Relaxed surfaces of RbKMnCl4 (P21/m)

Miller indices refer to the conventional cell with roughly a = 7.3 Å, b = 7.3 Å, c = 9.1 Å, beta = 108.2°. A slab's termination, or an adsorbate's site, needn't be the most stable one. Unless it was free, the lattice is the bulk crystal's, which may come from another functional.

A (011) slab (16 Cl, 4 K, 4 Mn and 4 Rb atoms), relaxed in r2SCAN+rVV10+U:
28
Lattice="7.1236 0 0 -2.8456 10.9508 0 0 0 24.8069" pbc="T T F"
Cl 0.845 0.397 8.218
Cl 2.921 3.83 8.233
Rb 0.472 6.065 8.227
Cl 1.443 9.267 8.222
K 5.023 1.243 8.854
Cl 4.816 7.269 9.306
Mn 1.495 2.317 9.363
Mn 2.953 8.572 9.903
Cl -0.406 3.491 10.181
K -0.659 9.529 10.726
Cl 1.482 7.125 11.096
Cl 2.905 1.658 11.151
Rb 3.931 4.798 11.433
Cl 3.418 10.343 11.387
Rb 0.352 1.658 13.382
Cl 5.143 7.068 13.419
Cl 1.374 4.798 13.657
Cl -0.045 10.284 13.716
K 2.095 7.877 14.089
Cl 4.686 2.968 14.622
Mn -1.517 8.836 14.909
Mn 2.785 4.14 15.445
Cl 3.744 10.139 15.503
K -0.742 5.214 15.959
Rb 3.811 0.394 16.586
Cl 1.36 2.627 16.574
Cl 3.435 6.062 16.584
Cl -0.007 8.141 16.589

A (10-1) slab (16 Cl, 4 K, 4 Mn and 4 Rb atoms), relaxed in r2SCAN+rVV10+U:
28
Lattice="7.0113 0 0 0 9.4373 0 0 0 26.5185" pbc="T T F"
K 5.258 6.826 8.116
Cl 5.258 3.742 8.219
Cl 3.575 9.362 8.57
Cl 6.942 9.362 8.57
Rb 1.753 2.661 8.805
Cl 1.753 5.929 9.03
Mn 1.753 8.244 9.527
Mn 5.258 4.032 10.542
Cl 5.258 6.312 11.169
Rb 5.258 0.113 11.47
Cl 0.035 2.972 11.66
Cl 3.471 2.972 11.66
Cl 1.753 8.638 11.857
K 1.753 5.554 12.238
K 5.258 3.632 14.281
Cl 5.258 0.548 14.662
Cl 3.541 6.215 14.858
Cl 6.976 6.215 14.858
Rb 1.753 9.073 15.05
Cl 1.753 2.875 15.35
Mn 1.753 5.154 15.976
Mn 5.258 0.943 16.992
Cl 5.258 3.258 17.488
Rb 5.258 6.526 17.714
Cl 0.069 9.263 17.949
Cl 3.437 9.263 17.949
Cl 1.753 5.445 18.299
K 1.753 2.361 18.403

A (010) slab (16 Cl, 4 K, 4 Mn and 4 Rb atoms), relaxed in r2SCAN+rVV10+U:
28
Lattice="7.1236 0 0 -2.8456 8.4119 0 0 0 29.9929" pbc="T T F"
Cl 0.993 6.233 8.067
Mn 2.59 6.644 9.713
Rb 0.083 3.581 9.895
Cl 6.167 0.473 10.047
Cl 4.45 5.209 9.95
K -0.921 7.706 10.082
Cl 2.688 2.029 11.301
Cl 1.258 6.155 11.643
K 4.913 0.376 13.158
Mn 1.332 1.592 13.203
Cl -0.525 3.028 13.264
Rb 3.808 4.735 13.255
Cl -2.048 7.72 13.307
Cl 2.862 2.066 14.931
Cl 1.416 6.346 15.061
Cl 6.326 0.692 16.688
Rb 0.47 3.677 16.736
Cl 4.803 5.383 16.73
Mn 2.946 6.82 16.789
K -0.636 8.036 16.832
Cl 3.019 2.257 18.35
Cl 1.59 6.382 18.691
K 5.2 0.706 19.907
Cl -1.888 7.939 19.946
Cl -0.171 3.203 20.046
Rb 4.196 4.831 20.096
Mn 1.689 1.767 20.281
Cl 3.286 2.178 21.926

A (11-1) slab (24 Cl, 6 K, 6 Mn and 6 Rb atoms), relaxed in r2SCAN+rVV10+U with the first 18 atoms held:
42
Lattice="9.4373 0 0 -3.2292 9.4592 0 0 0 30.8303" pbc="T T F"
K 2.651 1.068 12.656
Cl 5.773 0.845 12.903
Cl 6.893 5.286 13.221
K 0.578 5.063 13.467
Cl 0.069 1.982 14.206
Cl 3.16 6.696 14.224
Mn 2.079 8.758 14.61
Cl -0.218 8.424 14.978
Rb 5.999 8.223 15.201
Rb 6.668 3.105 15.629
Cl 3.447 2.904 15.852
Mn 1.15 2.57 16.22
Cl 0.069 4.633 16.607
Cl 3.16 9.346 16.624
K 2.651 6.265 17.363
Cl 5.773 6.042 17.609
Cl 0.685 1.024 17.928
K 3.807 0.801 18.174
Cl 2.678 5.351 8.39
K -0.198 6.183 8.489
Cl 3.348 1.496 9.476
Cl 6.382 6.132 9.506
Mn 2.22 3.52 9.824
Cl -0.124 3.604 10.223
Rb 6.102 3.12 10.71
Rb 3.525 7.289 10.99
Cl 0.221 7.373 11.313
Mn -2.102 6.903 11.541
Cl 3.183 4.107 11.939
Cl 6.182 8.878 11.978
Cl 6.485 2.452 18.852
Cl 0.047 7.222 18.89
Mn 5.331 4.426 19.291
Cl 3.008 3.957 19.517
Rb -0.296 4.041 19.841
Rb 6.567 8.21 20.123
Cl 3.354 7.724 20.604
Mn 1.01 7.809 21.004
Cl 6.285 5.197 21.324
Cl 3.112 0.375 21.351
K 3.428 5.147 22.343
Cl 0.552 5.978 22.438

A (101) slab (24 Cl, 6 K, 6 Mn and 6 Rb atoms), relaxed in r2SCAN+rVV10+U:
42
Lattice="7.0113 0 0 0 13.044 0 0 0 29.6504" pbc="T T F"
Cl 5.258 8.77 7.883
K 1.753 9.7 8.805
Cl 3.556 12.233 9.195
Cl 6.961 12.233 9.195
Rb 5.258 2.02 9.56
Cl 5.258 5.235 9.944
Mn 5.258 7.59 9.863
Cl 1.753 2.371 10.473
Mn 1.753 13.039 10.452
Rb 1.753 5.565 11.025
Cl 0.049 8.393 11.208
Cl 3.457 8.393 11.208
K 5.258 11.031 11.487
Cl 5.258 1.026 12.574
Cl 1.753 12.072 12.608
K 1.753 1.974 13.617
Cl 3.535 4.628 13.658
Cl 6.982 4.628 13.658
Rb 5.258 7.496 13.959
Cl 5.258 10.686 14.64
Mn 5.258 13.032 14.673
Mn 1.753 5.472 14.964
Cl 1.753 7.818 15.017
Rb 1.753 11.008 15.709
Cl 0.028 0.831 15.983
Cl 3.478 0.831 15.983
K 5.258 3.482 16.029
Cl 1.753 4.424 17.06
Cl 5.258 6.419 17.053
K 1.753 7.452 18.166
Cl 3.554 10.087 18.453
Cl 6.963 10.087 18.453
Rb 5.258 12.914 18.606
Cl 5.258 3.067 19.17
Mn 5.258 5.443 19.205
Cl 1.753 0.201 19.696
Mn 1.753 10.891 19.799
Rb 1.753 3.416 20.072
Cl 0.053 6.246 20.46
Cl 3.453 6.246 20.46
K 5.258 8.781 20.855
Cl 1.753 9.719 21.784

A (21-3) slab (40 Cl, 10 K, 10 Mn and 10 Rb atoms), relaxed in r2SCAN+rVV10+U with the first 28 atoms held:
70
Lattice="11.7567 0 0 -5.9863 14.6315 0 0 0 29.3828" pbc="T T F"
Rb 7.951 0.016 12.477
Mn 4.805 2.468 12.773
Cl 1.624 7.437 12.835
Cl 4.606 0.118 12.86
Cl -2.397 8.289 13.02
Cl 5.402 6.654 13.125
K 1.509 0.031 13.412
K 6.853 10.11 13.529
Cl 2.961 3.487 13.815
Cl 10.76 1.852 13.921
Cl 6.739 2.704 14.106
Cl 3.756 10.023 14.081
Mn 3.558 7.673 14.167
Rb 0.411 10.125 14.463
Rb 0.376 5.087 14.919
Mn -2.771 7.539 15.216
Cl 8.787 5.188 15.302
Cl 5.805 12.507 15.277
Cl 1.784 13.359 15.462
Cl -2.174 11.725 15.568
K 5.691 5.101 15.854
K 5.264 0.549 15.971
Cl 7.142 8.557 16.258
Cl 3.184 6.923 16.363
Cl 2.167 0.462 16.523
Cl -0.837 7.775 16.548
Mn -4.018 12.743 16.61
Rb 10.579 0.564 16.906
Cl -1.215 11.719 7.999
Cl -5.012 13.173 8.276
Cl 2.878 11.38 8.356
K 3.948 14.353 8.681
Mn 0.79 12.141 9.116
Cl 0.944 14.486 9.338
Rb -2.258 14.543 9.546
Rb -2.163 9.669 10.171
Mn 6.394 11.98 10.238
Cl 9.216 2.234 10.405
Cl 6.243 9.603 10.37
Cl 5.14 3.357 10.626
Cl 1.381 1.836 10.788
K 3.262 9.977 11.05
K 2.506 4.887 11.145
Cl 0.511 11.26 11.357
Cl 4.599 12.945 11.471
Mn -0.641 2.643 11.708
Cl -0.548 5.006 11.731
Cl -3.472 12.237 11.673
Rb 7.934 4.907 11.983
Rb 4.61 10.304 17.4
Cl 4.259 2.974 17.71
Cl 1.335 10.205 17.652
Mn 1.428 12.568 17.675
Cl 7.944 2.266 17.912
Cl 0.276 3.951 18.026
K -1.719 10.324 18.238
K 9.282 5.235 18.333
Cl -0.594 13.375 18.594
Cl -4.353 11.854 18.756
Cl 6.301 5.608 19.013
Cl 3.328 12.977 18.978
Mn 6.15 3.231 19.145
Rb 2.95 5.543 19.212
Rb 3.045 0.668 19.837
Cl -0.157 0.726 20.045
Mn -0.003 3.07 20.266
K 8.596 0.858 20.702
Cl 9.666 3.832 21.027
Cl 5.799 2.038 21.107
Cl 2.002 3.492 21.384

A (112) slab (32 Cl, 8 K, 8 Mn and 8 Rb atoms), relaxed in r2SCAN+rVV10+U with the first 26 atoms held:
56
Lattice="9.9952 0 0 -2.187 14.6466 0 0 0 29.2362" pbc="T T F"
Rb 3.975 4.936 12.748
Cl 6.015 14.45 12.677
Mn 2.22 1.159 12.921
Cl 1.984 7.501 12.993
K 8.121 12.121 12.968
Cl 4.521 1.626 13.162
Cl 8.365 8.93 13.204
Cl 0.907 3.055 13.373
Mn 0.67 9.397 13.445
K 2.577 13.081 13.399
Rb 8.911 5.62 13.618
Cl 4.683 10.753 13.69
Cl 5.955 6.926 14.61
Cl -0.175 14.186 14.626
Cl 1.097 10.359 15.546
Rb 9.052 0.845 15.618
K 3.203 8.031 15.837
Mn 5.11 11.714 15.791
Cl 7.061 3.411 15.863
Cl 7.411 12.182 16.032
Cl 3.446 4.839 16.074
Cl 3.797 13.61 16.243
Mn 5.747 5.307 16.315
K 7.654 8.991 16.269
Rb 3.993 1.529 16.488
Cl -0.235 6.662 16.56
Cl 7.896 0.714 8.935
Cl 4.578 4.308 9.271
Cl 8.828 5.593 9.408
Rb 8.58 8.842 9.99
K 5.024 1.401 10.063
Mn 6.589 5.206 10.085
Cl 6.763 11.511 10.221
Cl 3.328 13.007 10.407
K 9.588 2.603 10.528
Mn 5.629 13.592 10.473
Cl 1.873 0.425 10.733
Rb 3.892 9.806 10.777
Cl 5.873 7.321 10.914
Cl 0.855 10.924 11.653
Cl 7.011 3.691 11.889
Cl 0.956 2.773 17.351
Cl 4.925 10.188 17.584
Cl -0.093 13.794 18.325
Cl 6.094 6.041 18.503
Rb 1.888 11.308 18.458
K 8.373 3.861 18.709
Mn 0.15 7.522 18.763
Cl 2.451 8.106 18.829
Cl -0.983 9.603 19.015
Mn 1.379 1.262 19.158
K 2.941 5.065 19.172
Rb 7.194 12.272 19.245
Cl 9.139 0.875 19.842
Cl 3.391 2.161 19.97
Cl 0.07 5.753 20.301

A (001) slab (16 Cl, 4 K, 4 Mn and 4 Rb atoms), relaxed in r2SCAN+rVV10+U:
28
Lattice="7.1236 0 0 0 7.0113 0 0 0 31.619" pbc="T T F"
Rb 6.722 1.753 8.163
Cl 0.377 5.258 8.417
Cl 4.263 0.074 9.54
Cl 4.263 3.432 9.54
Mn 5.686 5.258 9.924
Cl 0.83 1.753 11.007
K 2.166 5.258 11.07
K 4.964 1.753 12.099
Cl 6.36 5.258 12.19
Mn 1.418 1.753 13.288
Cl 2.874 3.552 13.71
Cl 2.874 6.965 13.71
Cl 6.68 1.753 14.715
Rb 0.383 5.258 15.223
Rb 3.895 1.753 16.396
Cl 4.722 5.258 16.904
Cl 1.404 0.047 17.909
Cl 1.404 3.459 17.909
Mn 2.86 5.258 18.331
Cl 5.042 1.753 19.429
K 6.438 5.258 19.52
K 2.112 1.753 20.549
Cl 3.448 5.258 20.612
Mn 5.715 1.753 21.695
Cl 0.015 3.579 22.079
Cl 0.015 6.938 22.079
Cl 3.901 1.753 23.202
Rb 4.679 5.258 23.456

A (103) slab (40 Cl, 10 K, 10 Mn and 10 Rb atoms), relaxed in r2SCAN+rVV10+U:
70
Lattice="7.0113 0 0 0 25.636 0 0 0 30.0782" pbc="T T F"
Rb 5.258 0.521 7.999
Cl 1.753 1.229 8.564
Cl 3.559 23.447 8.686
Cl 6.958 23.447 8.686
Cl 5.258 19.751 8.81
K 1.753 20.984 9.337
Mn 1.753 24.708 9.508
Rb 5.258 7.396 10.248
Cl 1.753 8.072 10.745
Cl 3.58 4.626 10.766
Cl 6.937 4.626 10.766
Cl 5.258 0.826 11.09
Mn 5.258 19.481 11.102
K 5.258 23.268 11.285
K 1.753 2.167 11.591
Mn 1.753 5.863 11.562
Cl 1.753 24.667 11.872
Cl 0.047 20.738 12.034
Cl 3.459 20.738 12.034
Cl 5.258 17.351 12.101
Rb 5.258 14.272 12.992
Rb 1.753 18.079 12.996
Mn 5.258 0.719 13.431
K 5.258 4.499 13.422
Cl 5.258 7.623 13.35
Cl 3.588 11.47 13.519
Cl 6.929 11.47 13.519
Cl 1.753 14.889 13.579
K 1.753 8.921 13.841
Cl 1.753 5.74 13.924
Cl 0.036 1.998 14.293
Cl 3.47 1.998 14.293
Cl 5.258 24.175 14.315
Mn 1.753 12.638 14.361
Rb 5.258 20.952 14.941
Rb 1.753 24.872 15.138
Mn 5.258 7.55 15.717
Cl 3.541 18.191 15.786
Cl 6.976 18.191 15.786
Cl 1.753 21.649 15.764
K 5.258 11.267 16.236
Cl 5.258 14.448 16.153
Cl 5.258 5.298 16.498
Cl 0.083 8.718 16.558
Cl 3.423 8.718 16.558
Mn 1.753 19.469 16.648
Cl 1.753 12.565 16.727
K 1.753 15.688 16.655
Rb 5.258 2.109 17.083
Rb 1.753 5.916 17.085
Cl 1.753 2.837 17.978
Cl 3.553 25.086 18.045
Cl 6.964 25.086 18.045
Cl 5.258 21.157 18.207
Mn 5.258 14.325 18.515
K 5.258 18.02 18.488
K 1.753 22.556 18.794
Mn 1.753 0.707 18.977
Cl 1.753 19.362 18.99
Cl 5.258 12.116 19.332
Cl 0.075 15.562 19.311
Cl 3.431 15.562 19.311
Rb 1.753 12.792 19.83
Mn 5.258 21.116 20.571
K 5.258 24.84 20.742
Cl 1.753 0.436 21.268
Cl 0.053 22.376 21.394
Cl 3.453 22.376 21.394
Cl 5.258 18.958 21.515
Rb 1.753 19.666 22.081

A (11-2) slab (24 Cl, 6 K, 6 Mn and 6 Rb atoms), relaxed in r2SCAN+rVV10+U with the first 18 atoms held:
42
Lattice="9.9952 0 0 -1.8692 11.6072 0 0 0 26.824" pbc="T T F"
Cl -0.076 10.66 11.544
Cl 2.012 2.914 11.631
Cl 6.114 8.693 11.571
Cl 8.202 0.947 11.659
Cl 5.984 4.599 11.961
K 4.764 1.864 12.905
Mn 5.906 10.618 12.921
Rb -0.926 7.905 13.009
Cl -0.398 4.601 13.406
Cl 3.605 10.449 13.418
Rb 4.133 7.146 13.815
K 0.313 1.579 13.919
Mn 7.297 4.432 13.903
Cl 7.22 10.452 14.863
Cl 3.065 0.529 15.193
Cl 6.87 2.496 15.165
Cl 3.284 4.39 15.28
Cl 7.089 6.358 15.253
Cl 1.248 5.07 7.961
Cl 0.995 9.16 8.209
Cl 0.595 1.114 8.524
Mn 0.767 7.024 9.142
K 8.047 9.813 9.229
Rb 3.907 4.523 9.546
Cl 4.523 1.209 9.763
Cl 8.522 6.816 9.893
Rb 9.134 3.639 10.122
Mn 2.19 0.996 10.208
K 2.97 9.842 10.465
Cl 2.171 6.957 11.122
Cl 1.038 8.093 15.701
K 0.238 5.209 16.359
Mn 2.887 2.447 16.616
Rb 4.069 11.411 16.702
Cl 4.681 8.235 16.932
Cl 0.555 2.234 17.062
Rb -0.699 10.527 17.278
K 5.156 5.237 17.594
Mn 2.441 8.027 17.681
Cl 4.482 2.329 18.3
Cl 2.213 5.891 18.616
Cl 1.96 9.981 18.862

A (21-1) slab (32 Cl, 8 K, 8 Mn and 8 Rb atoms), relaxed in r2SCAN+rVV10+U with the first 24 atoms held:
56
Lattice="11.3144 0 0 -0.8334 11.7271 0 0 0 30.1323" pbc="T T F"
K 4.139 3.903 12.316
Cl 3.487 6.961 12.668
Cl 9.123 6.971 12.683
Rb 2.868 10.271 12.771
Cl 9.993 3.001 13.328
Cl 5.666 1.499 13.638
Rb 0.643 5.957 14.194
Cl 0.025 9.266 14.298
Cl 5.703 9.257 14.283
K 0.206 0.597 14.65
Mn 4.572 7.238 14.746
Cl 2.579 3.503 15.027
Cl 6.111 5.499 15.106
Mn 4.118 1.763 15.387
K 8.484 8.404 15.482
Cl 2.153 11.471 15.849
Cl 7.831 11.462 15.834
Rb 8.046 3.045 15.938
Cl 3.024 7.502 16.494
Cl 10.011 6 16.805
Cl 10.881 2.03 17.449
Rb 4.988 10.457 17.361
Cl 5.203 2.04 17.464
K 4.55 5.098 17.816
Cl 8.009 11.682 7.915
Cl 7.97 7.976 8.968
K -0.444 11.433 9.153
Mn 7.349 10.142 9.466
Cl 10.47 2.445 9.564
Rb 9.664 5.517 9.812
Cl 0.636 8.86 10.489
Cl 5.264 10.384 10.498
Cl 6.657 4.553 10.779
Rb 7.684 1.64 11.082
Cl 1.311 4.857 11.212
K 6.266 7.446 11.501
Cl 8.807 10.69 11.53
Mn 0.286 2.805 11.588
Cl 1.805 1.017 11.911
Mn 10.337 8.926 12.157
Mn 9.667 0.074 17.975
Cl 6.884 7.985 18.221
Mn 8.403 6.197 18.544
K 2.423 1.555 18.631
Cl 10.363 10.036 18.6
Cl 7.378 4.145 18.92
Rb 1.006 7.36 19.05
Cl 2.034 4.448 19.356
Cl 8.053 0.14 19.642
Cl 2.593 10.347 19.633
Rb 10.339 3.486 20.319
Cl 9.532 6.557 20.568
Mn 0.508 10.584 20.663
K 8.304 9.298 20.981
Cl 0.709 1.02 21.161
Cl -0.146 9.043 22.215

A (100) slab (16 Cl, 4 K, 4 Mn and 4 Rb atoms), relaxed in r2SCAN+rVV10+U:
28
Lattice="7.0113 0 0 0 8.8802 0 0 0 29.4029" pbc="T T F"
Cl 3.603 1.236 8.009
Cl 6.914 1.236 8.009
Mn 1.753 1.164 9.383
K 5.258 8.045 9.42
Rb 5.258 3.253 9.884
Cl 1.753 3.093 10.817
Cl 1.753 8.076 10.759
Cl 5.258 5.908 11.708
Cl 5.258 0.922 12.045
Rb 1.753 5.58 12.836
K 1.753 1.124 13.245
Mn 5.258 7.749 13.182
Cl 3.542 3.419 14.688
Cl 6.975 3.419 14.688
Cl 0.036 7.743 14.715
Cl 3.469 7.743 14.715
K 5.258 1.158 16.157
Mn 1.753 3.413 16.221
Rb 5.258 5.582 16.567
Cl 1.753 1.36 17.359
Cl 1.753 5.254 17.696
Cl 5.258 3.086 18.644
Cl 5.258 8.07 18.586
Rb 1.753 7.909 19.519
Mn 5.258 1.118 20.019
K 1.753 3.118 19.982
Cl 0.097 1.047 21.394
Cl 3.408 1.047 21.394
